Relaxed structures from a DFT study of an adlayer of RuCp on Ru(10-15)

They can include metastable forms and reference structures, such as a clean host or a free molecule. Learned potentials proposed many of the starting structures, and made any amorphous part.

A slab (C30H30Ru86), relaxed in rev-vdW-DF2 with the first 40 atoms held:
146
Lattice="12.5651 0 0 -1.1695 10.7792 0 0 0 27.5" pbc="T T F"
Ru 6.883 0.747 6
Ru 6.591 3.442 6
Ru 6.299 6.136 6
Ru 6.006 8.831 6
Ru 0.308 0.034 6.134
Ru 0.016 2.728 6.134
Ru -0.276 5.423 6.134
Ru -0.569 8.118 6.134
Ru 4.544 1.856 6.803
Ru 4.252 4.551 6.803
Ru 3.96 7.246 6.803
Ru 3.667 9.941 6.803
Ru 10.535 1.143 6.937
Ru 10.242 3.838 6.937
Ru 9.95 6.533 6.937
Ru 9.657 9.227 6.937
Ru 2.498 0.271 7.607
Ru 2.205 2.966 7.607
Ru 1.913 5.661 7.607
Ru 1.621 8.355 7.607
Ru 8.196 2.252 7.741
Ru 7.903 4.947 7.741
Ru 7.611 7.642 7.741
Ru 7.318 10.337 7.741
Ru 0.159 1.381 8.41
Ru -0.134 4.075 8.41
Ru -0.426 6.77 8.41
Ru -0.718 9.465 8.41
Ru 6.149 0.667 8.544
Ru 5.857 3.362 8.544
Ru 5.564 6.057 8.544
Ru 5.272 8.752 8.544
Ru 10.385 2.49 9.214
Ru 10.092 5.185 9.214
Ru 9.8 7.88 9.214
Ru 9.508 10.574 9.214
Ru 3.81 1.777 9.348
Ru 3.518 4.471 9.348
Ru 3.225 7.166 9.348
Ru 2.933 9.861 9.348
Ru 8.345 0.906 10.006
Ru 8.037 3.601 10.04
Ru 7.755 6.294 10.021
Ru 7.455 8.988 10.025
Ru 1.77 0.202 10.127
Ru 1.479 2.883 10.122
Ru 1.183 5.592 10.118
Ru 0.897 8.28 10.123
Ru 5.995 2.008 10.818
Ru 5.691 4.721 10.79
Ru 5.419 7.39 10.802
Ru 5.096 10.09 10.802
Ru 11.983 1.3 10.93
Ru 11.687 3.999 10.931
Ru 11.397 6.7 10.912
Ru 11.117 9.391 10.949
Ru 3.929 0.427 11.639
Ru 3.658 3.126 11.647
Ru 3.334 5.825 11.621
Ru 3.084 8.509 11.642
Ru 9.61 2.458 11.774
Ru 9.342 5.073 11.751
Ru 9.022 7.824 11.784
Ru 8.752 10.462 11.759
Ru 1.303 4.253 12.318
Ru 0.732 9.659 12.347
Ru 1.582 1.491 12.368
Ru 0.989 6.903 12.361
Ru 7.618 0.754 12.488
Ru 7.053 6.19 12.517
Ru 6.631 8.898 12.506
Ru 7.247 3.555 12.553
Ru 11.834 2.652 13.083
Ru 11.611 5.377 13.067
Ru 11.259 8.053 13.083
Ru 10.984 10.739 13.114
Ru 4.952 4.661 13.247
Ru 5.25 1.955 13.303
Ru 4.636 7.313 13.338
Ru 4.359 9.972 13.3
Ru 9.842 1.054 13.912
Ru 9.368 6.461 13.966
Ru 2.856 3.086 14.103
Ru 2.33 8.372 14.096
Ru 7.708 2.077 14.616
H 1.47 5.53 14.891
H 12.374 0.377 15.01
H 6.602 6.561 15.049
H 2.97 0.226 15.098
H -0.042 3.231 15.087
H -0.165 9.165 15.073
H 9.8 3.71 15.161
H 4.762 1.817 15.344
C 1.764 4.573 15.317
H -0.552 5.32 15.281
H 9.396 9.139 15.302
C 11.299 0.478 15.43
C 1.011 3.351 15.374
C 10.965 5.628 15.404
C 9.826 4.759 15.461
C 0.823 9.03 15.517
H 6.947 9.201 15.473
C 1.872 10.014 15.542
C 5.807 1.915 15.71
H 5.261 10.565 15.775
C 8.73 5.517 15.941
C 10.549 6.929 15.869
C 6.179 7.122 15.878
Ru 4.24 8.116 15.879
C 9.558 10.003 15.94
C 6.668 0.813 16.028
C 1.805 2.365 16.033
C 3.01 4.336 15.969
H 11.186 7.789 16.049
H 6.013 4.103 16.119
H 3.759 5.107 16.095
H 7.729 5.143 16.08
C 6.381 8.525 16.114
C 6.423 3.105 16.228
C 9.174 6.845 16.216
H 1.5 1.349 16.265
C 1.295 7.911 16.256
C 3.025 2.984 16.421
H 0.759 6.978 16.409
C 11.338 1.367 16.616
H 11.697 2.389 16.643
H 8.576 7.636 16.647
C 2.817 9.637 16.603
C 7.793 1.319 16.748
C 7.638 2.728 16.87
H 3.81 2.512 17.002
C 5.437 6.603 16.992
H 8.631 0.74 17.124
C 2.434 8.323 17.061
H 5.173 5.57 17.185
H 3.34 10.384 17.202
C 9.306 10.133 17.288
H 8.347 3.391 17.358
C 5.811 8.841 17.391
C 10.858 0.678 17.702
C 5.233 7.668 17.92
H 8.864 9.38 17.943
H 5.791 9.822 17.858
H 2.595 7.921 18.06
H 10.745 1.083 18.709
H 4.692 7.593 18.861

A slab (C30H30Ru86), relaxed in rev-vdW-DF2 with the first 40 atoms held:
146
Lattice="12.5651 0 0 -1.1695 10.7792 0 0 0 27.5" pbc="T T F"
Ru 6.883 0.747 6
Ru 6.591 3.442 6
Ru 6.299 6.136 6
Ru 6.006 8.831 6
Ru 0.308 0.034 6.134
Ru 0.016 2.728 6.134
Ru -0.276 5.423 6.134
Ru -0.569 8.118 6.134
Ru 4.544 1.856 6.803
Ru 4.252 4.551 6.803
Ru 3.96 7.246 6.803
Ru 3.667 9.941 6.803
Ru 10.535 1.143 6.937
Ru 10.242 3.838 6.937
Ru 9.95 6.533 6.937
Ru 9.657 9.227 6.937
Ru 2.498 0.271 7.607
Ru 2.205 2.966 7.607
Ru 1.913 5.661 7.607
Ru 1.621 8.355 7.607
Ru 8.196 2.252 7.741
Ru 7.903 4.947 7.741
Ru 7.611 7.642 7.741
Ru 7.318 10.337 7.741
Ru 0.159 1.381 8.41
Ru -0.134 4.075 8.41
Ru -0.426 6.77 8.41
Ru -0.718 9.465 8.41
Ru 6.149 0.667 8.544
Ru 5.857 3.362 8.544
Ru 5.564 6.057 8.544
Ru 5.272 8.752 8.544
Ru 10.385 2.49 9.214
Ru 10.092 5.185 9.214
Ru 9.8 7.88 9.214
Ru 9.508 10.574 9.214
Ru 3.81 1.777 9.348
Ru 3.518 4.471 9.348
Ru 3.225 7.166 9.348
Ru 2.933 9.861 9.348
Ru 8.338 0.903 10.013
Ru 8.04 3.596 10.024
Ru 7.756 6.288 10.036
Ru 7.449 8.988 10.017
Ru 1.765 0.196 10.12
Ru 1.486 2.886 10.121
Ru 1.192 5.581 10.125
Ru 0.899 8.275 10.115
Ru 5.996 2.005 10.785
Ru 5.691 4.714 10.816
Ru 5.419 7.391 10.818
Ru 5.097 10.123 10.782
Ru 11.99 1.31 10.908
Ru 11.7 3.998 10.95
Ru 11.39 6.691 10.924
Ru 11.101 9.381 10.945
Ru 3.915 0.434 11.622
Ru 3.675 3.122 11.643
Ru 3.349 5.821 11.636
Ru 9.352 5.068 11.742
Ru 3.092 8.508 11.652
Ru 8.755 10.466 11.75
Ru 9.606 2.425 11.783
Ru 9.037 7.819 11.779
Ru 0.722 9.633 12.321
Ru 1.584 1.51 12.364
Ru 1.313 4.251 12.355
Ru 0.997 6.863 12.353
Ru 7.631 0.82 12.518
Ru 7.211 3.498 12.505
Ru 7.088 6.076 12.55
Ru 6.682 9.053 12.534
Ru 11.838 2.644 13.077
Ru 11.628 5.373 13.085
Ru 11.293 8.027 13.088
Ru 11.03 10.777 13.071
Ru 4.354 10.067 13.245
Ru 5.221 1.93 13.328
Ru 4.943 4.595 13.313
Ru 4.649 7.333 13.357
Ru 9.914 1.05 13.981
Ru 2.94 2.955 14.102
Ru 9.317 6.442 14.062
Ru 2.26 8.395 14.098
Ru 7.054 7.735 14.375
H 9.619 3.684 14.944
H 0.544 3.844 14.971
H 2.311 0.114 15.051
H 4.244 7.43 15.145
H -0.607 8.778 15.113
H 0.086 0.036 15.158
H 7.631 3.116 15.238
C 11.594 0.323 15.335
H 6.903 0.607 15.253
H 9.311 9.15 15.275
C 9.631 4.681 15.379
H 11.844 5.182 15.421
H 2.591 5.554 15.373
C 0.444 8.76 15.417
C 1.332 9.889 15.421
C 1.455 3.628 15.529
C 10.801 5.51 15.506
C 5.329 7.459 15.594
C 9.326 10.202 15.556
C 2.55 4.529 15.734
C 11.174 1.637 15.777
H 11.805 2.516 15.885
Ru 4.828 2.604 15.905
H 7.486 5.116 15.858
C 8.519 5.426 15.865
H 5.513 9.674 15.885
C 6.615 1.313 16.028
C 7.025 2.678 16.022
C 1.135 7.644 15.976
C 2.546 9.465 16.04
C 9.432 0.166 16.117
C 1.814 2.394 16.138
H 0.742 6.642 16.11
C 10.382 6.771 16.064
H 1.204 1.499 16.169
H 3.402 10.101 16.193
C 9.847 1.521 16.268
H 5.345 5.355 16.323
C 8.98 6.713 16.3
C 5.686 8.688 16.293
H 11.03 7.581 16.377
C 2.424 8.088 16.385
H 7.311 10.529 16.415
C 5.538 6.397 16.56
H 9.279 2.314 16.742
C 3.39 3.971 16.799
H 8.389 7.471 16.809
H 3.166 7.482 16.901
C 2.939 2.622 17.026
C 5.825 1.102 17.205
C 6.535 3.299 17.217
H 6.708 4.319 17.538
H 3.879 4.597 17.545
H 5.396 0.168 17.556
C 6.112 8.366 17.579
C 6.004 6.946 17.741
H 3.073 2.048 17.943
C 5.803 2.327 17.941
H 6.476 9.065 18.332
H 6.289 6.399 18.642
H 5.27 2.497 18.874

A slab (C35H35Ru87), relaxed in rev-vdW-DF2 with the first 40 atoms held:
157
Lattice="12.5651 0 0 -1.1695 10.7792 0 0 0 27.5" pbc="T T F"
Ru 6.883 0.747 6
Ru 6.591 3.442 6
Ru 6.299 6.136 6
Ru 6.006 8.831 6
Ru 0.308 0.034 6.134
Ru 0.016 2.728 6.134
Ru -0.276 5.423 6.134
Ru -0.569 8.118 6.134
Ru 4.544 1.856 6.803
Ru 4.252 4.551 6.803
Ru 3.96 7.246 6.803
Ru 3.667 9.941 6.803
Ru 10.535 1.143 6.937
Ru 10.242 3.838 6.937
Ru 9.95 6.533 6.937
Ru 9.657 9.227 6.937
Ru 2.498 0.271 7.607
Ru 2.205 2.966 7.607
Ru 1.913 5.661 7.607
Ru 1.621 8.355 7.607
Ru 8.196 2.252 7.741
Ru 7.903 4.947 7.741
Ru 7.611 7.642 7.741
Ru 7.318 10.337 7.741
Ru 0.159 1.381 8.41
Ru -0.134 4.075 8.41
Ru -0.426 6.77 8.41
Ru -0.718 9.465 8.41
Ru 6.149 0.667 8.544
Ru 5.857 3.362 8.544
Ru 5.564 6.057 8.544
Ru 5.272 8.752 8.544
Ru 10.385 2.49 9.214
Ru 10.092 5.185 9.214
Ru 9.8 7.88 9.214
Ru 9.508 10.574 9.214
Ru 3.81 1.777 9.348
Ru 3.518 4.471 9.348
Ru 3.225 7.166 9.348
Ru 2.933 9.861 9.348
Ru 8.342 0.906 10.016
Ru 8.06 3.602 10.019
Ru 7.755 6.303 10.001
Ru 7.476 8.992 10.004
Ru 1.76 0.192 10.117
Ru 1.464 2.908 10.114
Ru 1.178 5.592 10.147
Ru 0.89 8.274 10.133
Ru 6.01 2.008 10.801
Ru 5.713 4.708 10.767
Ru 5.396 7.409 10.801
Ru 5.112 10.098 10.806
Ru 11.693 3.995 10.946
Ru 11.101 9.389 10.912
Ru 11.945 1.309 10.955
Ru 11.393 6.68 10.955
Ru 3.936 0.443 11.561
Ru 3.624 3.112 11.601
Ru 3.037 8.497 11.625
Ru 3.35 5.822 11.658
Ru 9.046 7.815 11.723
Ru 8.745 10.499 11.742
Ru 9.65 2.395 11.775
Ru 9.323 5.157 11.752
Ru 1.609 1.579 12.315
Ru 1.295 4.221 12.392
Ru 1.053 6.963 12.441
Ru 0.725 9.651 12.358
Ru 7.54 0.755 12.527
Ru 7.282 3.5 12.506
Ru 6.93 6.211 12.463
Ru 6.656 8.901 12.485
Ru 11.275 8.078 13.103
Ru 10.999 10.66 13.136
Ru 11.844 2.716 13.194
Ru 4.994 4.603 13.209
Ru 11.54 5.239 13.199
Ru 5.245 1.873 13.275
Ru 4.731 7.323 13.275
Ru 4.304 9.98 13.424
Ru 9.569 3.879 13.968
Ru 3.147 0.686 14.056
Ru 2.595 5.733 14.266
H 8.403 7.705 14.382
H 1.039 8.878 14.494
H 6.638 2.71 14.58
Ru 0.741 1.268 14.724
C 7.631 3.227 14.812
Ru 0.118 6.673 14.845
H 9.116 10.255 14.777
C 1.795 9.567 14.91
H 3.274 7.991 14.97
Ru 6.258 9.653 14.986
H 8.811 1.359 15.138
C 3.168 9.078 15.099
H 5.251 4.146 15.154
H 7.139 5.398 15.153
C 8.035 8.339 15.189
C 8.719 2.423 15.332
H 2.858 2.948 15.345
C 7.787 4.551 15.369
C 4.293 4.675 15.364
C 8.415 9.701 15.408
H 9.848 6.807 15.458
Ru 5.538 0.779 15.618
C 3.06 3.987 15.607
H 11.183 9.167 15.644
C 4.164 6 15.903
H 4.926 6.774 15.896
C 1.498 10.576 15.908
H 10.929 1.06 16.04
C 10.785 6.968 15.971
C 11.505 8.205 16.042
H -0.095 3.247 16.178
C 9.488 3.249 16.206
C 8.898 4.541 16.229
C 7.103 7.979 16.209
C 2.201 4.866 16.317
C 3.646 9.715 16.344
H 0.494 10.732 16.337
H 6.678 6.995 16.373
C 2.882 6.114 16.497
C 11.846 1.134 16.612
C 7.76 10.159 16.594
C 0.14 2.293 16.654
H 5.918 3.377 16.735
H 1.232 4.591 16.701
C 11.512 5.996 16.728
H 10.337 2.933 16.803
H 9.214 5.377 16.84
C 2.691 10.719 16.751
H 11.259 4.955 16.875
C 0.076 7.992 16.887
H 2.528 6.996 17.017
H 4.3 9.197 17.047
H 9.085 0.334 17.082
C 6.93 9.106 17.069
H 7.566 1.377 17.215
H 0.809 8.736 17.177
C 0.059 6.651 17.308
C 5.68 2.531 17.368
C 6.545 1.404 17.581
C 12.23 0.276 17.674
H 3.814 0.382 17.744
C 1.051 2.092 17.741
H 6.291 9.141 17.947
H 10.596 10.101 17.915
H 1.861 2.758 18.025
H 0.772 6.192 17.985
C 0.742 0.874 18.361
C 4.754 2.575 18.433
H 3.971 3.32 18.561
C 6.123 0.789 18.81
H 1.275 0.44 19.207
C 5.037 1.505 19.318
H 5.397 10.685 19.268
H 4.48 1.262 20.222

A slab (C35H35Ru87), relaxed in rev-vdW-DF2 with the first 40 atoms held:
157
Lattice="12.5651 0 0 -1.1695 10.7792 0 0 0 27.5" pbc="T T F"
Ru 6.883 0.747 6
Ru 6.591 3.442 6
Ru 6.299 6.136 6
Ru 6.006 8.831 6
Ru 0.308 0.034 6.134
Ru 0.016 2.728 6.134
Ru -0.276 5.423 6.134
Ru -0.569 8.118 6.134
Ru 4.544 1.856 6.803
Ru 4.252 4.551 6.803
Ru 3.96 7.246 6.803
Ru 3.667 9.941 6.803
Ru 10.535 1.143 6.937
Ru 10.242 3.838 6.937
Ru 9.95 6.533 6.937
Ru 9.657 9.227 6.937
Ru 2.498 0.271 7.607
Ru 2.205 2.966 7.607
Ru 1.913 5.661 7.607
Ru 1.621 8.355 7.607
Ru 8.196 2.252 7.741
Ru 7.903 4.947 7.741
Ru 7.611 7.642 7.741
Ru 7.318 10.337 7.741
Ru 0.159 1.381 8.41
Ru -0.134 4.075 8.41
Ru -0.426 6.77 8.41
Ru -0.718 9.465 8.41
Ru 6.149 0.667 8.544
Ru 5.857 3.362 8.544
Ru 5.564 6.057 8.544
Ru 5.272 8.752 8.544
Ru 10.385 2.49 9.214
Ru 10.092 5.185 9.214
Ru 9.8 7.88 9.214
Ru 9.508 10.574 9.214
Ru 3.81 1.777 9.348
Ru 3.518 4.471 9.348
Ru 3.225 7.166 9.348
Ru 2.933 9.861 9.348
Ru 8.334 0.91 10.024
Ru 8.054 3.597 10.011
Ru 7.759 6.307 9.998
Ru 7.474 8.995 10.006
Ru 1.759 0.182 10.12
Ru 1.465 2.877 10.126
Ru 1.17 5.575 10.136
Ru 0.895 8.269 10.137
Ru 5.995 2.01 10.828
Ru 5.709 4.711 10.782
Ru 5.422 7.416 10.788
Ru 5.116 10.104 10.823
Ru 11.965 1.305 10.944
Ru 11.683 3.985 10.938
Ru 11.099 9.364 10.909
Ru 11.399 6.677 10.955
Ru 3.94 0.441 11.632
Ru 3.607 3.116 11.577
Ru 3.361 5.822 11.605
Ru 3.045 8.517 11.598
Ru 9.332 5.152 11.714
Ru 9.056 7.804 11.717
Ru 8.728 10.499 11.725
Ru 9.63 2.384 11.767
Ru 1.604 1.526 12.381
Ru 1.26 4.207 12.368
Ru 1.052 6.953 12.441
Ru 0.703 9.627 12.371
Ru 7.55 0.802 12.549
Ru 7.304 3.514 12.459
Ru 6.962 6.245 12.462
Ru 6.711 8.936 12.508
Ru 11.843 2.66 13.145
Ru 11.329 8.036 13.126
Ru 10.965 10.659 13.099
Ru 4.968 4.72 13.248
Ru 11.549 5.284 13.179
Ru 4.684 7.315 13.24
Ru 5.216 1.956 13.316
Ru 4.382 10.051 13.394
Ru 9.542 3.826 13.915
Ru 3.262 0.418 14.11
Ru 2.597 5.704 14.135
H 8.953 8.629 14.237
H 9.828 0.493 14.695
H 2.303 2.878 14.657
H 7.352 5.813 14.68
H 1.903 8.746 14.661
C 4.456 3.52 14.837
H 3.678 7.362 14.821
Ru 0.875 0.949 14.863
Ru 0.293 6.625 14.868
C 2.99 3.646 14.999
C 4.027 8.505 14.952
C 2.763 9.332 15.015
C 8.074 5.099 15.092
C 8.427 9.07 15.086
Ru 6.295 9.658 15.099
H 4.995 2.485 15.205
H 6.929 3.144 15.155
C 8.297 10.479 15.348
C 7.832 3.709 15.356
H 9.863 6.367 15.398
C 4.987 4.74 15.467
C 9.387 5.404 15.516
H 10.839 1.875 15.742
H 0.368 9.332 15.717
Ru 5.448 0.669 15.785
H 5.971 4.846 15.909
C 8.989 3.182 15.989
H 0.31 3.575 15.981
C 2.694 4.626 15.994
H 10.543 8.24 16.015
C 9.964 4.216 16.069
C 3.857 5.428 16.094
C 11.78 1.634 16.208
H 7.696 7.288 16.247
C 0.205 8.364 16.182
C 7.791 8.366 16.152
C 4.753 8.682 16.212
C 0.319 2.542 16.323
C 11.474 7.786 16.344
C 2.828 10.037 16.312
H 9.092 2.18 16.368
H 10.949 4.124 16.504
H 1.808 4.691 16.604
C 7.626 10.62 16.61
C 12.173 0.38 16.736
H 5.225 7.819 16.686
H 3.972 6.249 16.798
C 1.147 7.503 16.837
H 10.395 10.266 16.806
H 1.952 10.404 16.832
H 2.211 7.676 16.946
C 1.381 1.845 16.971
C 4.046 9.683 16.994
H 8.534 0.751 17.129
C 11.616 6.602 17.112
C 7.325 9.328 17.101
C 0.946 0.514 17.203
H 2.357 2.24 17.218
H 6.89 2.489 17.156
H 4.242 2.787 17.19
C 0.419 6.423 17.399
H 10.813 5.968 17.466
C 6.206 1.799 17.649
C 4.783 2.015 17.732
H 0.333 10.514 17.716
H 0.829 5.613 17.999
H 6.78 9.12 18.019
H 4.207 9.832 18.06
C 6.576 1.071 18.835
C 4.322 1.398 18.919
H 7.582 0.745 19.097
H 3.29 1.376 19.268
C 5.429 0.835 19.595
H 5.384 0.276 20.529

A slab (C35H35Ru87), relaxed in rev-vdW-DF2 with the first 40 atoms held:
157
Lattice="12.5651 0 0 -1.1695 10.7792 0 0 0 27.5" pbc="T T F"
Ru 6.883 0.747 6
Ru 6.591 3.442 6
Ru 6.299 6.136 6
Ru 6.006 8.831 6
Ru 0.308 0.034 6.134
Ru 0.016 2.728 6.134
Ru -0.276 5.423 6.134
Ru -0.569 8.118 6.134
Ru 4.544 1.856 6.803
Ru 4.252 4.551 6.803
Ru 3.96 7.246 6.803
Ru 3.667 9.941 6.803
Ru 10.535 1.143 6.937
Ru 10.242 3.838 6.937
Ru 9.95 6.533 6.937
Ru 9.657 9.227 6.937
Ru 2.498 0.271 7.607
Ru 2.205 2.966 7.607
Ru 1.913 5.661 7.607
Ru 1.621 8.355 7.607
Ru 8.196 2.252 7.741
Ru 7.903 4.947 7.741
Ru 7.611 7.642 7.741
Ru 7.318 10.337 7.741
Ru 0.159 1.381 8.41
Ru -0.134 4.075 8.41
Ru -0.426 6.77 8.41
Ru -0.718 9.465 8.41
Ru 6.149 0.667 8.544
Ru 5.857 3.362 8.544
Ru 5.564 6.057 8.544
Ru 5.272 8.752 8.544
Ru 10.385 2.49 9.214
Ru 10.092 5.185 9.214
Ru 9.8 7.88 9.214
Ru 9.508 10.574 9.214
Ru 3.81 1.777 9.348
Ru 3.518 4.471 9.348
Ru 3.225 7.166 9.348
Ru 2.933 9.861 9.348
Ru 8.344 0.9 10.006
Ru 8.056 3.603 9.995
Ru 7.753 6.305 9.995
Ru 7.475 8.993 10.002
Ru 1.764 0.194 10.127
Ru 1.469 2.899 10.116
Ru 1.181 5.586 10.147
Ru 0.895 8.269 10.139
Ru 6 2.012 10.811
Ru 5.706 4.715 10.764
Ru 5.387 7.409 10.808
Ru 5.1 10.1 10.827
Ru 11.689 3.987 10.931
Ru 11.387 6.673 10.941
Ru 11.105 9.386 10.909
Ru 11.955 1.304 10.951
Ru 3.946 0.442 11.6
Ru 3.635 3.101 11.622
Ru 3.053 8.499 11.597
Ru 9.658 2.386 11.734
Ru 9.314 5.151 11.741
Ru 3.345 5.827 11.665
Ru 9.038 7.812 11.721
Ru 8.741 10.493 11.746
Ru 1.614 1.583 12.338
Ru 1.284 4.195 12.383
Ru 1.024 6.925 12.422
Ru 0.734 9.612 12.39
Ru 7.573 0.777 12.482
Ru 7.276 3.509 12.479
Ru 6.92 6.216 12.461
Ru 6.662 8.905 12.484
Ru 11.228 8.057 13.094
Ru 10.963 10.637 13.13
Ru 11.85 2.693 13.187
Ru 4.995 4.625 13.211
Ru 11.518 5.202 13.185
Ru 5.309 1.868 13.344
Ru 4.741 7.342 13.307
Ru 4.341 10.034 13.483
Ru 9.546 3.836 13.925
Ru 3.153 0.669 14.091
H 0.955 8.619 14.065
Ru 2.537 5.662 14.245
H 8.38 7.638 14.314
C 1.706 9.426 14.485
C 7.524 3.045 14.621
H 3.089 7.772 14.583
Ru 0.695 1.203 14.729
H 6.505 2.489 14.75
Ru 0.02 6.617 14.849
C 3.068 8.887 14.768
H 8.78 1.189 14.903
H 8.972 10.165 14.895
Ru 6.152 9.443 15.048
C 8.668 2.254 15.104
H 5.106 4.001 15.133
H 7.058 5.211 15.064
H 2.703 2.87 15.206
C 7.714 4.36 15.238
C 7.964 8.196 15.154
C 4.17 4.565 15.349
H 9.733 6.579 15.375
C 2.912 3.895 15.516
C 8.289 9.55 15.485
H 10.927 8.999 15.649
C 1.262 10.21 15.629
C 10.643 6.78 15.922
H 0.198 10.289 15.923
C 9.411 3.038 16.044
C 4.048 5.864 15.953
H 4.812 6.634 15.989
C 11.297 8.05 16.033
H 10.835 0.837 16.096
C 8.808 4.321 16.123
C 7.04 7.719 16.133
Ru 5.156 0.565 16.154
H -0.244 3.069 16.238
C 2.046 4.755 16.242
H 6.647 6.712 16.206
C 3.372 9.284 16.167
C 2.746 5.981 16.499
H 10.245 2.702 16.649
H 1.061 4.479 16.583
C 11.753 0.938 16.661
C 0.03 2.11 16.68
H 6.106 3.52 16.659
C 11.398 5.83 16.675
C 7.602 9.891 16.692
C 2.288 10.094 16.657
H 11.19 4.774 16.788
H 9.108 5.129 16.778
H 3.972 8.641 16.815
C -0.143 7.877 16.902
H 2.382 6.854 17.026
C 5.866 2.574 17.122
C 6.813 8.763 17.076
H 8.883 0.034 17.248
H 7.859 1.603 17.202
H 0.535 8.647 17.244
C -0.097 6.525 17.289
C 6.808 1.559 17.441
H 3.686 2.766 17.597
C 12.181 0.08 17.7
C 0.978 1.916 17.736
C 4.605 2.195 17.654
H 1.999 10.162 17.701
H 6.163 8.684 17.944
H 1.74 2.63 18.036
H 0.63 6.085 17.964
H 10.564 9.9 17.955
C 6.149 0.566 18.221
C 0.71 0.687 18.354
C 4.799 0.977 18.372
H 5.436 10.474 18.679
H 4.048 0.47 18.968
H 1.252 0.268 19.202

A slab (C35H35Ru87), relaxed in rev-vdW-DF2 with the first 40 atoms held:
157
Lattice="12.5651 0 0 -1.1695 10.7792 0 0 0 27.5" pbc="T T F"
Ru 6.883 0.747 6
Ru 6.591 3.442 6
Ru 6.299 6.136 6
Ru 6.006 8.831 6
Ru 0.308 0.034 6.134
Ru 0.016 2.728 6.134
Ru -0.276 5.423 6.134
Ru -0.569 8.118 6.134
Ru 4.544 1.856 6.803
Ru 4.252 4.551 6.803
Ru 3.96 7.246 6.803
Ru 3.667 9.941 6.803
Ru 10.535 1.143 6.937
Ru 10.242 3.838 6.937
Ru 9.95 6.533 6.937
Ru 9.657 9.227 6.937
Ru 2.498 0.271 7.607
Ru 2.205 2.966 7.607
Ru 1.913 5.661 7.607
Ru 1.621 8.355 7.607
Ru 8.196 2.252 7.741
Ru 7.903 4.947 7.741
Ru 7.611 7.642 7.741
Ru 7.318 10.337 7.741
Ru 0.159 1.381 8.41
Ru -0.134 4.075 8.41
Ru -0.426 6.77 8.41
Ru -0.718 9.465 8.41
Ru 6.149 0.667 8.544
Ru 5.857 3.362 8.544
Ru 5.564 6.057 8.544
Ru 5.272 8.752 8.544
Ru 10.385 2.49 9.214
Ru 10.092 5.185 9.214
Ru 9.8 7.88 9.214
Ru 9.508 10.574 9.214
Ru 3.81 1.777 9.348
Ru 3.518 4.471 9.348
Ru 3.225 7.166 9.348
Ru 2.933 9.861 9.348
Ru 8.341 0.902 10.017
Ru 8.058 3.594 10.016
Ru 7.75 6.301 10.002
Ru 7.476 8.991 10.012
Ru 1.76 0.19 10.121
Ru 1.475 2.886 10.131
Ru 1.167 5.579 10.133
Ru 0.893 8.284 10.123
Ru 6.005 2.01 10.803
Ru 5.702 4.699 10.785
Ru 5.423 7.406 10.806
Ru 5.124 10.093 10.825
Ru 11.686 3.992 10.939
Ru 11.098 9.385 10.922
Ru 11.971 1.31 10.954
Ru 11.39 6.677 10.953
Ru 3.94 0.438 11.617
Ru 3.63 3.115 11.602
Ru 3.35 5.814 11.595
Ru 3.041 8.503 11.591
Ru 9.334 5.154 11.713
Ru 9.041 7.796 11.72
Ru 8.751 10.497 11.726
Ru 9.631 2.384 11.778
Ru 1.625 1.573 12.389
Ru 1.272 4.218 12.4
Ru 0.989 7.015 12.4
Ru 0.706 9.638 12.358
Ru 7.293 3.497 12.471
Ru 6.923 6.195 12.491
Ru 6.717 8.912 12.516
Ru 7.563 0.784 12.559
Ru 11.845 2.678 13.147
Ru 11.278 8.065 13.118
Ru 11.005 10.702 13.125
Ru 11.558 5.301 13.178
Ru 4.652 7.253 13.249
Ru 5.272 1.899 13.265
Ru 4.917 4.616 13.284
Ru 4.395 9.989 13.361
Ru 9.538 3.863 13.916
Ru 2.484 5.775 14.036
Ru 3.31 0.514 14.098
H 8.981 8.712 14.174
H 1.847 8.842 14.649
H 10.051 0.574 14.724
H 7.239 5.753 14.7
Ru 0.981 1.186 14.842
H 3.603 7.337 14.801
H 2.932 3.188 14.917
Ru 0.255 6.781 14.861
C 3.974 8.498 14.862
C 8.48 9.164 15.033
C 2.76 9.367 14.955
C 8.038 5.108 15.09
Ru 6.385 9.905 15.055
H 7.051 3.083 15.229
C 3.45 4.091 15.241
H 9.767 6.493 15.287
H 5.4 3.147 15.397
C 7.901 3.719 15.416
C 4.901 4.143 15.381
C 8.464 10.566 15.351
C 9.347 5.509 15.45
Ru 5.548 0.821 15.676
H 10.965 2.104 15.743
H 0.355 9.507 15.731
H 0.449 3.818 15.921
C 9.098 3.293 16.044
C 10.013 4.379 16.033
H 10.504 8.454 16.012
C 4.826 8.748 16.026
C 2.896 5.075 16.128
H 7.568 7.409 16.089
C 7.76 8.476 16.05
C 11.915 1.878 16.199
C 0.17 8.538 16.185
C 2.913 10.14 16.206
C 0.456 2.79 16.278
C 11.429 7.984 16.334
H 11.02 4.362 16.425
C 5.179 5.119 16.434
H 9.271 2.32 16.469
H 1.902 4.987 16.543
H 5.299 7.893 16.51
C 7.787 10.717 16.604
C 12.323 0.627 16.73
H 6.168 5.36 16.822
C 1.097 7.646 16.815
C 4.171 9.785 16.81
H 2.072 10.492 16.791
H 10.548 10.513 16.821
C 1.531 2.097 16.91
C 3.996 5.659 16.869
H 2.167 7.79 16.917
C 7.351 9.439 17.031
H 2.501 2.51 17.148
C 11.549 6.779 17.069
C 1.102 0.77 17.173
H 8.773 0.846 17.16
H 7.001 2.513 17.207
H 4.344 2.721 17.198
C 0.351 6.56 17.346
H 10.732 6.159 17.41
C 6.329 1.795 17.672
C 4.898 1.954 17.73
H 3.889 6.412 17.651
H 0.5 10.777 17.684
H 0.744 5.724 17.921
H 6.776 9.24 17.932
H 4.408 9.971 17.857
C 6.704 1.033 18.829
C 4.434 1.279 18.882
H 7.717 0.747 19.107
H 3.398 1.214 19.212
C 5.548 0.728 19.556
H 5.508 0.143 20.474
